Relaxed structures from a DFT study of Hacac adsorbed on Ru/Si-terminated CsCl-type RuSi(110)

They can include metastable forms and reference structures, such as a clean host or a free molecule. Learned potentials proposed many of the starting structures, and made any amorphous part.

A slab (C5H8O2Ru32Si32), relaxed in rev-vdW-DF2 with the first 32 atoms held:
79
Lattice="10.1525 0 0 -3.3842 9.5719 0 0 0 25" pbc="T T F"
Ru 0.846 1.196 6
Si 3.384 1.196 6
Ru 5.922 1.196 6
Si 8.46 1.196 6
Si 0 3.59 6
Ru 2.538 3.59 6
Si 5.076 3.59 6
Ru 7.614 3.59 6
Ru -0.846 5.982 6
Si 1.692 5.982 6
Ru 4.23 5.982 6
Si 6.768 5.982 6
Si -1.692 8.375 6
Ru 0.846 8.375 6
Si 3.384 8.375 6
Ru 5.922 8.375 6
Si 0 0 8.072
Ru 2.538 0 8.072
Si 5.076 0 8.072
Ru 7.614 0 8.072
Ru -0.846 2.393 8.072
Si 1.692 2.393 8.072
Ru 4.23 2.393 8.072
Si 6.768 2.393 8.072
Si -1.692 4.786 8.072
Ru 0.846 4.786 8.072
Si 3.384 4.786 8.072
Ru 5.922 4.786 8.072
Ru -2.538 7.179 8.072
Si 0 7.179 8.072
Ru 2.538 7.179 8.072
Si 5.076 7.179 8.072
Ru 0.823 1.221 10.11
Ru 5.942 1.154 10.086
Ru 2.544 3.587 10.09
Ru 7.632 3.584 10.092
Ru -0.842 5.978 10.09
Ru 4.222 5.987 10.078
Ru 0.836 8.372 10.088
Ru 5.896 8.396 10.104
Si 3.397 1.201 10.178
Si 0.009 3.605 10.169
Si 5.094 3.576 10.191
Si 1.685 5.975 10.17
Si 6.774 5.984 10.162
Si -1.677 8.375 10.181
Si 3.369 8.357 10.191
Si 8.431 1.203 10.252
Ru 2.565 0.021 12.128
Ru 4.252 2.388 12.129
Ru 0.84 4.764 12.12
Ru 5.911 4.842 12.109
Ru -2.53 7.17 12.112
Ru 2.5 7.153 12.115
Si 5.118 0.025 12.247
Ru 9.237 2.351 12.249
Si 3.387 4.776 12.249
Si 5.075 7.197 12.248
Ru 4.255 9.542 12.248
Si -3.315 9.551 12.155
Si 1.686 2.393 12.3
Si 8.449 4.77 12.258
Si -0.012 7.184 12.268
Si 6.724 2.556 12.642
C 8.445 1.983 14.296
O 7.111 2.573 14.332
C 8.283 0.492 14.424
H 5.833 9.51 14.569
H 6.229 1.494 15.147
C 3.8 9.453 15.071
H -0.76 3.691 15.239
H 2.923 7.5 15.193
H 4.713 7.5 15.182
H 0.161 2.169 15.373
C -0.848 2.607 15.382
O 6.099 0.537 15.455
C 3.823 8.034 15.535
H 8.846 2.414 16.371
H 3.806 8.034 16.637

A slab (C5H8O2Ru32Si32), relaxed in rev-vdW-DF2 with the first 32 atoms held:
79
Lattice="10.1525 0 0 -3.3842 9.5719 0 0 0 25" pbc="T T F"
Ru 0.846 1.196 6
Si 3.384 1.196 6
Ru 5.922 1.196 6
Si 8.46 1.196 6
Si 0 3.59 6
Ru 2.538 3.59 6
Si 5.076 3.59 6
Ru 7.614 3.59 6
Ru -0.846 5.982 6
Si 1.692 5.982 6
Ru 4.23 5.982 6
Si 6.768 5.982 6
Si -1.692 8.375 6
Ru 0.846 8.375 6
Si 3.384 8.375 6
Ru 5.922 8.375 6
Si 0 0 8.072
Ru 2.538 0 8.072
Si 5.076 0 8.072
Ru 7.614 0 8.072
Ru -0.846 2.393 8.072
Si 1.692 2.393 8.072
Ru 4.23 2.393 8.072
Si 6.768 2.393 8.072
Si -1.692 4.786 8.072
Ru 0.846 4.786 8.072
Si 3.384 4.786 8.072
Ru 5.922 4.786 8.072
Ru -2.538 7.179 8.072
Si 0 7.179 8.072
Ru 2.538 7.179 8.072
Si 5.076 7.179 8.072
Ru 0.861 1.201 10.086
Ru 5.924 1.187 10.083
Ru 2.537 3.574 10.088
Ru 7.598 3.604 10.104
Ru 4.226 5.95 10.051
Ru -0.887 6.011 10.12
Ru 0.861 8.368 10.091
Ru 5.952 8.39 10.052
Si 3.392 1.199 10.169
Si 8.452 1.196 10.168
Si -0.003 3.592 10.185
Si 5.073 3.588 10.182
Si 1.699 5.985 10.177
Si 6.739 6.013 10.247
Si 3.413 8.341 10.206
Si -1.681 8.388 10.185
Ru 2.578 0.012 12.116
Ru 4.245 2.375 12.118
Ru 9.309 2.363 12.115
Ru 0.85 4.796 12.119
Ru 4.24 9.545 12.128
Si 6.781 2.363 12.209
Si 3.391 4.811 12.246
Ru 5.868 4.83 12.158
Si -0.003 7.16 12.219
Ru 2.558 7.161 12.152
Ru 7.553 7.254 12.234
Si 6.736 9.56 12.175
Si 1.7 2.402 12.25
Si 1.704 9.564 12.252
Si -1.626 4.721 12.505
Si 5.034 7.189 12.812
O 6.46 4.623 14.315
C 7.856 5.083 14.356
C -2.239 6.585 14.393
O 5.504 7.092 14.525
C 6.847 7.498 14.536
H 5.903 5.343 14.716
H -1.276 6.969 14.744
H 6.351 9.57 14.927
H -2.077 9.157 15.2
C 7.043 8.79 15.279
H 8.505 3.318 15.396
C 8.571 4.41 15.508
H -0.518 4.694 15.505
H 6.807 8.599 16.341
H 8.128 4.701 16.478

A slab (C5H8O2Ru32Si32), relaxed in rev-vdW-DF2 with the first 32 atoms held:
79
Lattice="10.1525 0 0 -3.3842 9.5719 0 0 0 25" pbc="T T F"
Ru 0.846 1.196 6
Si 3.384 1.196 6
Ru 5.922 1.196 6
Si 8.46 1.196 6
Si 0 3.59 6
Ru 2.538 3.59 6
Si 5.076 3.59 6
Ru 7.614 3.59 6
Ru -0.846 5.982 6
Si 1.692 5.982 6
Ru 4.23 5.982 6
Si 6.768 5.982 6
Si -1.692 8.375 6
Ru 0.846 8.375 6
Si 3.384 8.375 6
Ru 5.922 8.375 6
Si 0 0 8.072
Ru 2.538 0 8.072
Si 5.076 0 8.072
Ru 7.614 0 8.072
Ru -0.846 2.393 8.072
Si 1.692 2.393 8.072
Ru 4.23 2.393 8.072
Si 6.768 2.393 8.072
Si -1.692 4.786 8.072
Ru 0.846 4.786 8.072
Si 3.384 4.786 8.072
Ru 5.922 4.786 8.072
Ru -2.538 7.179 8.072
Si 0 7.179 8.072
Ru 2.538 7.179 8.072
Si 5.076 7.179 8.072
Ru 0.847 1.182 10.078
Ru 5.88 1.209 10.089
Ru 2.561 3.561 10.101
Ru 7.613 3.618 10.075
Ru -0.842 5.995 10.079
Ru 4.258 5.955 10.119
Ru 0.836 8.377 10.079
Ru 5.921 8.372 10.088
Si 3.365 1.186 10.188
Si 8.447 1.221 10.192
Si 0.002 3.595 10.159
Si 1.691 5.985 10.18
Si 6.78 5.984 10.177
Si -1.696 8.365 10.169
Si 3.387 8.386 10.161
Si 5.091 3.564 10.265
Ru 7.611 0.014 12.101
Ru -0.785 2.417 12.116
Ru 0.818 4.783 12.111
Ru 2.54 7.226 12.099
Ru 7.608 7.158 12.119
Ru -0.867 9.539 12.118
Si 5.073 0.028 12.188
Si 10.141 0.006 12.24
Si 0.009 7.163 12.249
Si 5.083 7.196 12.236
Si 1.723 2.403 12.286
Ru 4.196 2.412 12.258
Ru 5.897 4.704 12.263
Si 8.411 4.743 12.306
Si 3.291 4.834 12.327
Si 6.968 2.448 12.669
C 5.083 4.437 14.286
H 3.941 6.135 14.305
O 6.74 2.027 14.375
C 4.578 3.023 14.441
O 3.779 5.16 14.361
C 5.439 1.949 14.687
H 3.602 2.943 14.934
H 2.073 9.402 15.046
H 6.21 5.987 15.306
H 6.907 4.359 15.438
C 5.964 4.922 15.427
C 5.053 0.753 15.492
H 3.965 0.669 15.603
H 5.451 4.776 16.395
H 5.512 0.856 16.491

A slab (C5H8O2Ru32Si32), relaxed in rev-vdW-DF2 with the first 32 atoms held:
79
Lattice="10.1525 0 0 -3.3842 9.5719 0 0 0 25" pbc="T T F"
Ru 0.846 1.196 6
Si 3.384 1.196 6
Ru 5.922 1.196 6
Si 8.46 1.196 6
Si 0 3.59 6
Ru 2.538 3.59 6
Si 5.076 3.59 6
Ru 7.614 3.59 6
Ru -0.846 5.982 6
Si 1.692 5.982 6
Ru 4.23 5.982 6
Si 6.768 5.982 6
Si -1.692 8.375 6
Ru 0.846 8.375 6
Si 3.384 8.375 6
Ru 5.922 8.375 6
Si 0 0 8.072
Ru 2.538 0 8.072
Si 5.076 0 8.072
Ru 7.614 0 8.072
Ru -0.846 2.393 8.072
Si 1.692 2.393 8.072
Ru 4.23 2.393 8.072
Si 6.768 2.393 8.072
Si -1.692 4.786 8.072
Ru 0.846 4.786 8.072
Si 3.384 4.786 8.072
Ru 5.922 4.786 8.072
Ru -2.538 7.179 8.072
Si 0 7.179 8.072
Ru 2.538 7.179 8.072
Si 5.076 7.179 8.072
Ru 0.843 1.191 10.083
Ru 5.946 1.176 10.111
Ru 2.544 3.59 10.086
Ru 7.612 3.583 10.082
Ru -0.846 5.988 10.089
Ru 4.192 6.007 10.123
Ru 0.882 8.345 10.126
Ru 5.895 8.389 10.112
Si 3.371 1.207 10.181
Si 8.465 1.202 10.204
Si 0 3.591 10.161
Si 5.082 3.586 10.171
Si 1.687 5.98 10.206
Si 6.783 5.978 10.184
Si -1.696 8.375 10.175
Si 3.391 8.379 10.234
Si 5.018 0.03 12.141
Ru -0.824 2.427 12.119
Ru 4.245 2.405 12.121
Ru 0.834 4.767 12.117
Ru 5.918 4.777 12.111
Ru -2.531 7.196 12.125
Ru -0.86 9.562 12.117
Ru 7.626 0.018 12.213
Si 3.373 4.767 12.211
Si 5.117 7.155 12.174
Si 0.014 0.027 12.268
Si 1.708 2.384 12.294
Si 6.793 2.427 12.265
Si 8.448 4.802 12.292
Si -0.019 7.158 12.261
Ru 2.548 7.195 12.281
O 4.124 9.283 14.61
C 2.587 7.47 14.698
C 2.918 8.884 14.771
H 5.466 1.292 14.934
H 1.555 7.182 14.909
H 3.958 4.443 15.04
H 4.894 7.883 14.953
C 3.577 6.542 15.086
H 0.865 9.542 15.05
O 4.842 6.898 15.214
C 5.277 0.272 15.295
H 2.24 4.878 15.322
C 3.278 5.159 15.535
H 5.386 0.269 16.395
H 3.47 5.094 16.619

A slab (C5H8O2Ru32Si32), relaxed in rev-vdW-DF2 with the first 32 atoms held:
79
Lattice="10.1525 0 0 -3.3842 9.5719 0 0 0 25" pbc="T T F"
Ru 0.846 1.196 6
Si 3.384 1.196 6
Ru 5.922 1.196 6
Si 8.46 1.196 6
Si 0 3.59 6
Ru 2.538 3.59 6
Si 5.076 3.59 6
Ru 7.614 3.59 6
Ru -0.846 5.982 6
Si 1.692 5.982 6
Ru 4.23 5.982 6
Si 6.768 5.982 6
Si -1.692 8.375 6
Ru 0.846 8.375 6
Si 3.384 8.375 6
Ru 5.922 8.375 6
Si 0 0 8.072
Ru 2.538 0 8.072
Si 5.076 0 8.072
Ru 7.614 0 8.072
Ru -0.846 2.393 8.072
Si 1.692 2.393 8.072
Ru 4.23 2.393 8.072
Si 6.768 2.393 8.072
Si -1.692 4.786 8.072
Ru 0.846 4.786 8.072
Si 3.384 4.786 8.072
Ru 5.922 4.786 8.072
Ru -2.538 7.179 8.072
Si 0 7.179 8.072
Ru 2.538 7.179 8.072
Si 5.076 7.179 8.072
Ru 0.818 1.214 10.111
Ru 5.952 1.171 10.121
Ru 2.533 3.59 10.079
Ru 7.653 3.562 10.123
Ru -0.856 5.981 10.087
Ru 4.242 5.981 10.087
Ru 0.856 8.374 10.088
Ru 5.878 8.406 10.138
Si 3.382 1.197 10.169
Si 0.008 3.601 10.197
Si 5.064 3.6 10.179
Si 1.697 5.99 10.159
Si 6.772 5.98 10.179
Si -1.676 8.364 10.185
Si 3.376 8.377 10.2
Si 8.459 1.194 10.251
Ru 2.57 0.004 12.115
Ru 4.195 2.395 12.114
Si 6.699 2.429 12.149
Ru 0.858 4.83 12.11
Ru 5.945 4.781 12.125
Ru 2.552 7.156 12.12
Ru 7.591 7.179 12.124
Si 1.699 2.41 12.24
Si 5.063 7.13 12.236
Si -3.317 9.561 12.161
Ru 7.567 0.089 12.317
Ru -0.809 2.368 12.265
Si -1.678 4.811 12.261
Si 3.393 4.771 12.283
Si -0.019 7.195 12.298
Si 1.679 9.558 12.261
O 4.81 9.279 14.413
C 7.727 0.933 14.491
C 8.706 2.06 14.502
H 8.291 3.046 14.722
H 6.366 9.535 14.928
C -0.151 1.834 15.011
H 5.947 2.092 14.987
H 5.75 0.314 15.099
O 0.315 0.613 15.231
H 1.77 2.767 15.21
H 0.387 3.909 15.211
C 6.444 1.149 15.258
C 0.729 2.918 15.535
H 6.703 1.195 16.331
H 0.72 2.865 16.637
